Relaxed structures from a DFT study of these cases:
- a Zn vacancy near the interface of amorphous Al2O3 on amorphous InGaZn4O7
- a Zn vacancy with added H near the interface of amorphous Al2O3 on amorphous InGaZn4O7

They can include metastable forms and reference structures, such as a clean host or a free molecule. Learned potentials proposed many of the starting structures, and made any amorphous part.

A periodic cell (Al52Ga11In11O155Zn43), relaxed in HSE06:
272
Lattice="11 0 0 0 11 0 0 0 25.5228" pbc="T T T"
Al 3.609 1.339 0.034
Zn 3.564 4.375 0.032
Zn 0.544 1.32 0.201
O 5.507 3.866 0.165
O 8.555 7.766 0.163
Al 10.668 4.571 0.321
Zn 2.227 6.973 0.377
Zn 10.505 7.893 0.42
Zn 5.08 8.622 0.378
Ga 6.625 0.483 0.499
O 6.987 9.716 0.586
In 7.56 5.815 0.654
O 3.192 8.835 0.77
Zn 8.628 2.244 1.42
O 3.008 5.598 1.411
O 6.005 7.189 1.408
O 3.981 1.837 1.688
O 10.438 1.507 1.846
O 7.769 3.918 2.041
O 6.871 1.331 2.111
O 10.864 4.447 2.105
O 0.889 7.572 2.068
In 7.748 8.43 2.123
In 5.718 3.158 2.287
Zn 4.482 6.475 2.377
O 8.62 6.537 2.487
Zn 1.376 5.661 2.552
Zn 2.386 8.874 2.633
Zn 10.754 10.861 2.854
O 9.548 9.323 2.974
O 1.715 10.664 3.04
Ga 3.094 0.927 3.056
Zn 0.371 2.753 3.149
O 4.897 4.836 3.336
Zn 10.539 7.68 3.53
In 8.978 4.779 3.565
O 3.838 7.88 3.61
O 6.99 9.524 3.697
Zn 6.385 0.546 3.831
O 2.218 2.432 3.764
O 4.459 10.965 3.809
O 5.503 2.454 4.445
O 1.993 5.423 4.409
Zn 5.264 8.943 4.491
O 10.24 3.343 4.674
In 3.461 3.821 4.679
Ga 8.691 9.932 4.656
O 10.332 0.093 4.835
O 0.977 8.373 4.805
Zn 5.751 5.764 4.856
O 10 6.241 4.913
Zn 2.632 7.256 5.054
O 7.576 4.948 5.163
Zn 1.115 10.318 5.274
O 7.739 0.403 5.366
O 6.456 7.349 5.619
Zn 4.439 0.65 5.666
In 0.409 4.814 5.688
O 8.99 8.523 5.819
Zn 9.485 1.535 5.929
Ga 8.214 6.719 5.912
O 4.7 4.616 6.108
O 2.573 0.318 6.151
In 6.551 3.292 6.17
O 5.08 9.805 6.223
O 1.845 3.55 6.601
In 10.836 7.977 6.567
O 3.307 7.689 6.769
Zn 6.742 10.836 6.957
O 5.532 1.53 7.133
Zn 1.551 1.608 7.066
O 8.318 2.543 7.158
Zn 3.124 9.587 7.234
O 0.68 6.203 7.327
Zn 5.807 8.3 7.342
O 0.912 9.509 7.359
O 10.746 1.369 7.644
O 8.778 6.422 7.646
Zn 4.779 5.166 7.967
O 6.402 4.124 8.231
Zn 2.453 6.868 8.221
Ga 2.041 3.864 8.429
O 6.856 9.665 8.423
O 5.586 6.82 8.544
Zn 4.255 1.142 8.576
Zn 9.761 2.795 8.568
Zn 0.088 10.672 8.618
Zn 6.877 2.311 8.716
Zn 10.311 5.791 8.745
O 2.621 2.16 8.869
Zn 7.354 5.769 8.888
O 3.896 10.28 8.899
O 3.156 5.136 9.09
O 0.412 4.007 9.254
O 8.947 4.506 9.664
O 9.719 9.896 9.844
O 2.396 7.741 9.894
O 5.668 1.334 10
O 8.457 1.859 9.968
Zn 5.814 10.157 9.985
O 1.27 0.017 10.194
O 10.51 6.929 10.321
Zn 5.432 7.331 10.363
In 2.919 9.648 10.646
Ga 8.65 0.167 10.683
O 7.36 6.76 10.673
In 8.825 8.154 10.75
In 2.141 1.751 10.938
O 9.367 4.447 11.071
Ga 1.117 7.29 11.09
Zn 0.393 4.418 11.207
Zn 3.45 5.121 11.196
Ga 8.129 3.096 11.306
O 4.791 8.904 11.28
O 7.36 10.053 11.284
Ga 5.256 2.378 11.434
O 6.48 3.778 11.378
O 3.623 3.2 11.517
Zn 0.022 10.248 11.502
O 3.434 0.363 11.849
O 4.878 6.159 11.922
O 1.635 5.749 12.046
O 1.202 8.853 12.045
O 9.815 0.597 12.056
O 0.715 2.736 12.126
Zn 6.712 5.577 12.312
O 9.369 8.78 12.685
O 8.401 2.557 13.041
Zn 4.704 7.828 12.987
O 5.618 1.556 13.148
Ga 10.206 2.061 13.137
Zn 7.684 9.615 13.152
Al 4.075 0.547 13.452
O 7.972 6.205 13.656
Zn 10.988 8.613 13.666
Zn 9.643 5.498 13.896
O 2.96 7.556 13.875
Al 1.982 6.087 14.032
Zn 1.597 2.734 14.11
Zn 4.308 3.348 14.066
O 6.289 8.336 14.133
Ga 6.988 2.437 14.225
O 2.702 4.463 14.231
O 0.209 6.73 14.243
O 3.203 1.73 14.302
O 10.471 3.846 14.284
O 6.135 4.075 14.342
O 0.186 1.321 14.433
O 4.168 10.006 14.369
O 7.14 10.656 14.668
O 1.191 9.674 14.823
Al 2.799 8.939 14.948
Al 7.511 7.303 14.973
Al 5.713 9.774 15.301
Al 0.329 0.044 15.559
O 7.745 1.884 15.824
O 8.962 7.885 15.836
Al 8.072 0.184 16.034
Al 10.711 3.803 16.036
Al 5.859 4.794 16.032
O 4.312 5.72 16.018
O 1.788 6.013 15.983
O 9.678 10.463 15.964
Al 0.187 6.733 16.077
O 1.442 3.29 16.222
O 4.543 3.272 16.191
Al 2.938 4.454 16.152
O 6.796 6.384 16.267
O 10.036 5.457 16.508
O 5.284 0.184 16.585
O 3.118 8.428 16.59
O 6.255 8.9 16.732
O 7.351 4.171 16.963
Al 9.688 8.99 16.964
O 0.884 0.571 17.053
Al 4.807 1.81 17.135
O 0.29 8.21 17.067
O 9.823 2.918 17.197
Al 3.483 6.501 17.425
Al 1.587 2.038 17.509
Al 7.938 2.581 17.534
Al 8.477 5.409 17.502
Al 6.378 7.473 17.823
Al 1.881 8.665 17.85
O 7.692 10.963 17.758
O 3.245 1.558 17.948
O 3.022 4.745 17.933
Al 6.024 10.25 18.008
O 6.148 2.35 18.223
O 4.985 6.569 18.458
O 7.748 6.62 18.58
O 2.381 7.204 18.629
O 9.47 9.438 18.67
O 2.178 10.054 18.842
O 1.061 2.967 18.904
O 8.793 1.898 19.043
O 9.131 4.587 19.048
Al 10.182 3.098 19.069
O 5.956 8.828 19.11
Al 8.912 0.139 19.242
O 5.044 0.144 19.342
Al 3.286 0.362 19.255
Al 2.485 4.197 19.492
Al 5.71 3.105 19.734
O 3.914 3.113 20.103
O 6.429 4.697 20.054
O 1.113 5.298 20.078
Al 8.167 5.628 20.139
Al 5.169 5.934 20.095
O 0.708 8.418 20.143
Al 9.982 8.506 20.063
O 10.642 0.255 20.266
Al 2.005 6.962 20.343
Al 1.147 10.153 20.43
O 9.325 6.991 20.461
O 3.546 5.578 20.64
Al 5.016 8.639 20.59
O 7.729 10.827 20.559
O 2.409 0.43 20.794
Al 6.075 0.351 20.88
O 10.504 3.036 20.918
O 3.288 8.329 20.983
O 5.869 2.075 21.155
O 5.832 7.155 21.203
Al 0.549 4.355 21.424
O 9.488 9.184 21.638
Al 10.717 1.439 21.658
O 5.273 9.985 21.668
Al 4.215 2.634 21.85
O 2.17 3.751 22.037
O 8.358 5.541 22.009
O 1.816 6.635 22.142
Al 9.009 7.292 22.185
Al 8.389 10.492 22.223
O 0.923 10.071 22.359
O 9.213 1.135 22.52
Al 3.262 5.33 22.513
Al 2.32 0.318 22.585
O 3.929 1.145 22.77
O 4.689 4.077 22.821
Al 2.958 8.06 22.755
O 1.038 1.62 22.921
O 6.816 0.324 22.983
O 10.765 4.803 22.959
O 7.618 7.919 23.015
Al 5.958 7.209 23.092
O 4.193 6.819 23.165
Al 8.931 4.581 23.334
O 10.422 7.489 23.263
O 7.536 3.374 23.396
Al 10.597 9.303 23.372
Al 5.045 10.555 23.388
Al 7.878 1.656 23.548
O 3.235 9.838 23.481
Al 0.803 6.349 23.655
Al 1.622 3.258 23.771
O 8.943 9.946 23.884
Al 6.022 4.205 24.004
O 2.254 5.076 24.08
O 5.741 8.862 24.09
O 6.52 5.865 24.209
O 1.921 7.857 24.223
Al 7.686 8.884 24.554
O 2.99 2.725 24.764
Al 2.105 9.561 25.006
O 5.035 0.403 25.071
O 0.367 3.143 25.093
O 9.059 4.738 25.109
O 0.283 9.531 25.076
O 7.997 1.455 25.268
O 0.327 6.137 25.415
O 2.164 0.312 25.488

A periodic cell (Al52Ga11In11O155Zn43, charge -2), relaxed in HSE06:
272
Lattice="11 0 0 0 11 0 0 0 25.5228" pbc="T T T"
Zn 3.536 4.382 0.043
O 5.5 3.891 0.149
Zn 0.541 1.3 0.239
O 8.549 7.727 0.16
Al 10.644 4.558 0.332
Zn 5.047 8.602 0.333
Zn 2.173 6.982 0.401
Ga 6.608 0.441 0.474
Zn 10.486 7.895 0.508
O 6.977 9.679 0.547
In 7.499 5.764 0.648
O 3.165 8.825 0.745
O 5.928 7.171 1.349
Zn 8.609 2.158 1.436
O 2.932 5.585 1.414
O 3.941 1.823 1.623
O 10.418 1.469 1.856
O 7.764 3.834 2.017
O 6.821 1.279 2.08
O 10.815 4.42 2.119
O 0.831 7.573 2.137
In 7.708 8.379 2.1
In 5.701 3.135 2.253
Zn 4.416 6.489 2.356
O 8.434 6.447 2.485
Zn 1.307 5.668 2.593
Zn 2.381 8.883 2.631
O 1.706 10.676 2.76
O 9.517 9.308 2.91
Zn 10.788 10.817 2.915
Ga 3.05 0.919 2.993
Zn 0.335 2.71 3.164
O 4.869 4.845 3.251
In 8.947 4.702 3.542
O 3.753 7.848 3.627
O 6.906 9.485 3.62
O 2.179 2.399 3.747
Zn 10.516 7.74 3.697
Zn 6.272 0.527 3.809
O 4.366 10.951 3.8
O 5.431 2.506 4.325
O 1.95 5.368 4.419
Zn 5.28 8.799 4.501
In 3.46 3.788 4.614
Ga 8.619 9.925 4.57
O 10.206 3.243 4.718
Zn 5.746 5.701 4.775
O 9.972 6.103 4.849
O 10.322 0.032 4.857
O 0.86 8.272 5.019
Zn 2.539 7.238 5.101
O 7.716 0.427 5.18
O 7.548 4.852 5.158
O 6.441 7.294 5.535
O 8.963 8.429 5.575
Zn 4.306 0.446 5.674
In 0.396 4.744 5.724
Zn 0.887 10.144 5.676
Ga 8.185 6.642 5.78
Zn 9.487 1.56 5.88
O 4.63 4.662 6.043
In 6.396 3.23 6.173
O 5.091 9.69 6.192
O 2.477 0.098 6.307
O 1.845 3.494 6.646
O 3.223 7.605 6.824
In 10.558 7.808 6.821
O 5.31 1.521 6.924
Zn 6.976 0.292 7.036
O 8.035 2.156 7.141
Zn 1.647 1.564 7.164
Zn 6.154 8.47 7.315
Zn 3.413 9.464 7.299
O 0.607 6.031 7.424
O 8.855 6.599 7.528
O 0.565 9.393 7.522
O 10.765 1.404 7.619
Zn 4.787 5.422 7.83
O 6.33 4.212 8.103
Zn 2.277 6.867 8.258
O 7.019 9.91 8.329
Ga 2.112 3.89 8.454
O 5.765 6.961 8.458
Zn 4.404 1.232 8.588
Zn 9.953 2.737 8.711
Zn 0.016 10.728 8.718
Zn 7.46 5.758 8.793
O 2.739 2.199 8.904
Zn 7.174 2.657 8.896
O 4.061 10.339 8.924
Zn 10.293 5.591 8.966
O 3.229 5.192 9.061
O 8.857 4.303 9.266
O 0.568 3.939 9.45
O 5.855 1.507 9.917
O 2.504 7.779 9.902
O 9.738 10.049 10.034
Zn 5.963 10.259 9.951
O 10.643 7.098 10.14
O 1.371 0.084 10.183
O 8.719 1.973 10.153
Zn 5.575 7.394 10.305
O 7.505 6.816 10.587
In 3.023 9.686 10.624
In 8.961 8.213 10.755
Ga 8.716 0.339 10.962
In 2.312 1.81 10.967
Ga 8.561 3.636 11.137
Zn 3.573 5.188 11.118
Ga 1.194 7.328 11.077
O 4.902 8.937 11.249
O 6.744 3.933 11.279
Ga 5.553 2.525 11.4
Zn 0.589 4.399 11.407
O 7.356 10.226 11.368
O 3.858 3.276 11.581
Zn 0.172 10.386 11.553
O 3.542 0.37 11.834
O 9.783 4.804 11.779
O 4.996 6.221 11.859
O 1.24 8.884 12.046
O 1.805 5.834 12.055
O 0.897 2.664 12.228
O 9.918 0.545 12.34
Zn 6.823 5.67 12.292
O 9.342 8.685 12.746
O 8.481 2.653 12.927
Zn 4.759 7.858 12.947
O 5.763 1.608 13.077
Ga 10.253 2.173 13.235
Zn 7.688 9.58 13.165
Al 4.231 0.602 13.409
Zn 9.725 5.459 13.598
Zn 0.012 8.618 13.647
O 7.99 6.185 13.716
Zn 4.348 3.434 13.885
O 3.039 7.596 13.882
Al 2.053 6.129 14.04
Ga 7.127 2.529 14.137
Zn 1.687 2.689 14.182
O 0.277 6.736 14.242
O 6.308 8.322 14.16
O 3.353 1.772 14.276
O 6.153 4.092 14.328
O 2.74 4.489 14.258
O 4.227 10.052 14.339
O 10.535 3.859 14.356
O 0.231 1.389 14.546
O 7.162 10.634 14.686
O 1.221 9.705 14.8
Al 2.844 8.998 14.918
Al 7.551 7.285 14.987
Al 5.736 9.765 15.304
Al 0.357 0.05 15.578
O 7.798 1.904 15.786
O 8.972 7.884 15.881
Al 8.102 0.203 16.012
Al 5.886 4.782 16.02
O 4.357 5.738 16.03
O 1.859 6.062 16.02
O 9.706 10.473 15.976
Al 10.76 3.835 16.072
Al 0.219 6.737 16.062
O 4.58 3.299 16.21
Al 3.011 4.439 16.153
O 1.501 3.301 16.263
O 6.838 6.379 16.303
O 5.301 0.187 16.59
O 10.104 5.476 16.596
O 3.151 8.502 16.57
O 6.243 8.896 16.748
O 7.386 4.169 16.954
O 0.321 8.238 17.046
Al 9.715 9 16.965
O 0.928 0.54 17.088
Al 4.829 1.819 17.111
O 9.871 2.914 17.215
Al 3.465 6.505 17.401
Al 1.606 2.03 17.523
Al 7.973 2.585 17.51
Al 8.487 5.439 17.485
O 7.712 10.966 17.742
Al 6.382 7.472 17.827
Al 1.91 8.702 17.813
O 3.054 4.752 17.947
O 3.272 1.557 17.951
Al 6.039 10.254 18
O 6.174 2.34 18.216
O 4.967 6.608 18.468
O 7.739 6.614 18.606
O 2.377 7.233 18.61
O 9.488 9.436 18.675
O 1.083 2.955 18.928
O 2.197 10.049 18.869
O 8.808 1.891 19.036
O 9.124 4.578 19.05
Al 10.19 3.102 19.064
O 5.995 8.84 19.123
Al 8.919 0.135 19.227
O 5.055 0.142 19.344
Al 3.298 0.369 19.267
Al 2.493 4.195 19.491
Al 5.714 3.088 19.721
O 6.416 4.684 20.049
O 3.916 3.093 20.105
O 1.108 5.303 20.062
Al 8.167 5.617 20.13
Al 5.16 5.925 20.077
Al 9.991 8.497 20.064
O 0.713 8.418 20.175
O 10.653 0.252 20.274
Al 2 6.968 20.323
Al 1.157 10.152 20.443
O 9.345 6.975 20.458
O 3.541 5.563 20.63
Al 5.02 8.626 20.572
O 7.744 10.826 20.552
O 2.42 0.422 20.816
Al 6.087 0.337 20.872
O 10.493 3.044 20.915
O 3.296 8.308 20.974
O 5.873 2.061 21.152
O 5.829 7.14 21.194
Al 0.541 4.365 21.412
O 9.484 9.171 21.634
Al 10.712 1.446 21.651
O 5.275 9.972 21.651
Al 4.221 2.613 21.843
O 2.156 3.759 22.025
O 8.357 5.528 21.998
O 1.809 6.623 22.13
Al 9.013 7.279 22.175
Al 8.396 10.483 22.216
O 0.912 10.074 22.388
O 9.212 1.129 22.519
Al 3.246 5.316 22.499
Al 2.304 0.319 22.617
Al 2.958 8.036 22.743
O 3.926 1.135 22.783
O 4.68 4.063 22.803
O 1.026 1.638 22.903
O 6.816 0.308 22.964
O 10.759 4.788 22.961
O 7.62 7.9 23.004
Al 5.954 7.194 23.071
O 4.189 6.794 23.156
Al 8.919 4.574 23.331
O 10.418 7.472 23.253
O 7.524 3.36 23.385
Al 10.592 9.281 23.389
Al 5.039 10.522 23.367
Al 7.869 1.643 23.538
O 3.242 9.8 23.453
Al 0.798 6.342 23.662
Al 1.6 3.264 23.764
O 8.94 9.929 23.881
Al 6.008 4.196 23.982
O 2.234 5.077 24.072
O 5.732 8.839 24.055
O 6.523 5.849 24.175
O 1.912 7.837 24.21
Al 7.692 8.851 24.547
O 2.996 2.747 24.729
O 5.021 0.371 25.043
Al 2.088 9.543 24.975
O 0.371 3.135 25.114
O 9.043 4.724 25.102
O 0.271 9.493 25.093
O 2.144 0.324 25.316
O 7.978 1.426 25.252
O 0.305 6.132 25.43
Al 3.597 1.332 25.485

A periodic cell (Al52Ga11In11O155Zn43, charge -1, net moment 1 μB), relaxed in HSE06:
272
Lattice="11 0 0 0 11 0 0 0 25.5228" pbc="T T T"
Al 3.613 1.326 0.009
Zn 3.567 4.388 0.039
O 8.568 7.734 0.15
Zn 0.553 1.318 0.197
O 5.522 3.885 0.152
Al 10.667 4.569 0.331
Zn 5.074 8.604 0.331
Zn 2.218 6.967 0.367
Ga 6.635 0.451 0.471
Zn 10.511 7.897 0.472
O 7 9.688 0.542
In 7.525 5.775 0.644
O 3.19 8.824 0.747
Zn 8.63 2.186 1.425
O 2.972 5.598 1.414
O 5.954 7.182 1.371
O 3.972 1.793 1.675
O 10.447 1.481 1.839
O 7.787 3.856 2.03
O 6.853 1.289 2.079
O 10.853 4.431 2.119
O 0.871 7.574 2.136
In 7.746 8.389 2.078
In 5.728 3.139 2.243
Zn 4.444 6.495 2.374
O 8.475 6.463 2.48
Zn 1.351 5.667 2.581
Zn 2.405 8.872 2.605
Zn 10.791 10.815 2.831
O 9.562 9.287 2.909
O 1.725 10.646 2.917
Ga 3.076 0.905 3.047
Zn 0.355 2.721 3.155
O 4.846 4.814 3.249
In 8.964 4.734 3.558
O 3.797 7.883 3.642
O 6.97 9.539 3.585
Zn 10.556 7.711 3.659
Zn 6.293 0.603 3.832
O 2.198 2.395 3.778
O 4.401 10.948 3.879
O 5.535 2.509 4.333
O 1.988 5.412 4.432
Zn 5.339 8.883 4.424
Ga 8.647 9.934 4.546
In 3.457 3.792 4.644
O 10.227 3.275 4.704
Zn 5.776 5.619 4.743
O 10.307 0.062 4.793
O 9.985 6.159 4.858
O 0.874 8.285 5.03
Zn 2.572 7.281 5.089
O 7.739 0.428 5.223
O 7.582 4.886 5.191
O 6.366 7.264 5.457
Zn 0.892 10.19 5.49
O 8.938 8.488 5.647
In 0.402 4.787 5.705
Zn 4.261 0.327 5.777
Zn 9.47 1.554 5.846
Ga 8.142 6.713 5.819
O 4.661 4.616 6.069
In 6.465 3.187 6.166
O 5.346 9.728 6.215
O 2.413 0.128 6.28
O 1.837 3.523 6.633
O 3.287 7.764 6.829
In 10.585 7.835 6.803
Zn 6.781 10.99 6.861
O 5.345 1.464 6.965
Zn 1.575 1.613 7.111
O 8.145 2.264 7.142
Zn 5.33 8.034 7.085
O 0.665 6.09 7.391
O 8.873 6.613 7.535
O 0.677 9.422 7.522
O 10.73 1.392 7.598
Zn 2.73 9.54 7.557
Zn 4.79 5.129 7.957
O 6.36 4.076 8.145
Zn 2.381 6.779 8.215
Zn 9.709 2.752 8.513
Ga 2.056 3.858 8.467
O 5.675 6.805 8.47
O 6.884 10.017 8.525
Zn 4.326 1.166 8.577
Zn 10.977 10.764 8.709
Zn 7.461 5.724 8.793
O 2.678 2.158 8.873
Zn 7.041 2.425 8.857
Zn 10.308 5.598 8.936
O 3.928 10.287 8.897
O 3.2 5.142 9.075
O 8.853 4.353 9.272
O 0.52 3.973 9.42
O 2.466 7.785 9.825
O 9.633 10.046 9.941
O 5.728 1.427 9.986
O 8.597 1.965 10.094
O 10.622 7.107 10.118
O 1.322 0.053 10.184
Zn 5.822 10.353 10.232
Zn 5.553 7.368 10.301
O 7.466 6.823 10.566
In 2.962 9.655 10.68
In 8.939 8.187 10.751
Ga 8.69 0.356 10.948
In 2.267 1.781 10.959
Ga 1.186 7.301 11.03
Ga 8.518 3.642 11.079
Zn 3.543 5.156 11.203
O 4.864 8.916 11.25
O 6.7 3.93 11.284
Ga 5.498 2.543 11.43
Zn 0.545 4.393 11.368
O 7.357 10.237 11.43
O 3.793 3.246 11.515
Zn 0.106 10.321 11.535
O 3.527 0.351 11.839
O 9.745 4.779 11.781
O 4.978 6.221 11.873
O 1.783 5.829 12.036
O 1.255 8.862 12.003
O 0.883 2.68 12.215
O 9.931 0.578 12.264
Zn 6.786 5.633 12.341
O 9.417 8.751 12.694
O 8.459 2.625 12.893
Zn 4.778 7.845 12.983
O 5.718 1.633 13.107
Ga 10.24 2.187 13.21
Zn 7.756 9.584 13.208
Al 4.199 0.594 13.425
Zn 9.713 5.448 13.593
Zn 0.059 8.602 13.648
O 7.998 6.229 13.692
O 3.035 7.594 13.877
Zn 4.37 3.376 14.04
Al 2.05 6.124 14.039
Ga 7.14 2.533 14.138
Zn 1.665 2.707 14.162
O 2.754 4.487 14.242
O 0.272 6.729 14.228
O 6.331 8.339 14.159
O 3.305 1.743 14.298
O 6.183 4.112 14.335
O 4.239 10.043 14.344
O 10.514 3.852 14.356
O 0.215 1.38 14.51
O 7.185 10.652 14.69
O 1.242 9.707 14.788
Al 2.859 8.99 14.93
Al 7.563 7.295 14.995
Al 5.758 9.782 15.309
Al 0.37 0.058 15.559
O 7.807 1.92 15.788
O 9.005 7.887 15.862
Al 8.125 0.222 16.018
Al 5.906 4.805 16.031
O 4.362 5.739 16.027
O 1.851 6.057 15.999
O 9.721 10.477 15.97
Al 10.756 3.834 16.071
Al 0.212 6.741 16.053
O 4.585 3.297 16.193
Al 2.991 4.465 16.153
O 1.498 3.309 16.253
O 6.839 6.397 16.3
O 5.314 0.193 16.588
O 10.11 5.476 16.596
O 3.167 8.485 16.577
O 6.279 8.91 16.748
O 7.396 4.184 16.969
O 0.336 8.239 17.04
Al 9.733 9.007 16.962
O 0.944 0.55 17.066
Al 4.84 1.822 17.116
O 9.873 2.918 17.222
Al 3.497 6.517 17.411
Al 1.617 2.037 17.514
Al 7.98 2.591 17.52
Al 8.518 5.43 17.51
O 7.728 10.989 17.744
Al 6.405 7.483 17.832
Al 1.92 8.695 17.819
O 3.282 1.568 17.947
O 3.064 4.761 17.941
Al 6.06 10.264 18.003
O 6.18 2.354 18.215
O 4.994 6.608 18.468
O 7.764 6.621 18.605
O 2.397 7.231 18.615
O 9.498 9.443 18.671
O 1.096 2.961 18.92
O 2.21 10.055 18.858
O 8.815 1.904 19.051
Al 10.205 3.103 19.074
O 9.147 4.584 19.067
O 6.005 8.848 19.122
Al 8.936 0.146 19.233
O 5.07 0.153 19.339
Al 3.312 0.374 19.257
Al 2.506 4.197 19.484
Al 5.729 3.101 19.724
O 3.931 3.107 20.104
O 6.436 4.695 20.055
O 1.13 5.302 20.068
Al 8.182 5.625 20.14
Al 5.179 5.935 20.084
Al 10.003 8.503 20.061
O 0.727 8.422 20.164
O 10.667 0.258 20.27
Al 2.018 6.97 20.326
Al 1.171 10.156 20.432
O 9.359 6.982 20.463
O 3.56 5.574 20.635
Al 5.035 8.639 20.576
O 7.755 10.831 20.554
O 2.432 0.433 20.804
Al 6.099 0.348 20.869
O 10.522 3.042 20.924
O 3.309 8.321 20.977
O 5.888 2.072 21.152
O 5.844 7.154 21.198
Al 0.565 4.366 21.418
O 9.502 9.18 21.634
Al 10.736 1.444 21.657
O 5.286 9.988 21.653
Al 4.235 2.625 21.842
O 2.179 3.758 22.039
O 8.37 5.538 22.008
O 1.827 6.629 22.133
Al 9.029 7.288 22.178
Al 8.41 10.491 22.215
O 0.932 10.079 22.375
O 9.232 1.134 22.519
Al 3.268 5.326 22.503
Al 2.329 0.322 22.598
Al 2.973 8.05 22.742
O 3.941 1.147 22.779
O 4.697 4.07 22.813
O 1.051 1.63 22.922
O 6.833 0.318 22.972
O 10.778 4.805 22.959
O 7.633 7.91 23.003
Al 5.969 7.204 23.074
O 4.203 6.808 23.161
Al 8.944 4.581 23.332
O 10.434 7.484 23.26
O 7.547 3.37 23.389
Al 10.609 9.294 23.377
Al 5.056 10.543 23.371
Al 7.89 1.651 23.538
O 3.252 9.822 23.464
Al 0.81 6.348 23.654
Al 1.633 3.264 23.772
O 8.959 9.938 23.879
Al 6.031 4.202 23.983
O 2.262 5.082 24.082
O 5.747 8.852 24.056
O 6.531 5.859 24.188
O 1.927 7.851 24.208
Al 7.709 8.863 24.539
O 3.006 2.736 24.769
Al 2.107 9.552 24.982
O 5.039 0.384 25.055
O 0.383 3.149 25.102
O 9.065 4.733 25.106
O 0.289 9.509 25.088
O 8.005 1.437 25.253
O 2.164 0.314 25.407
O 0.331 6.141 25.428
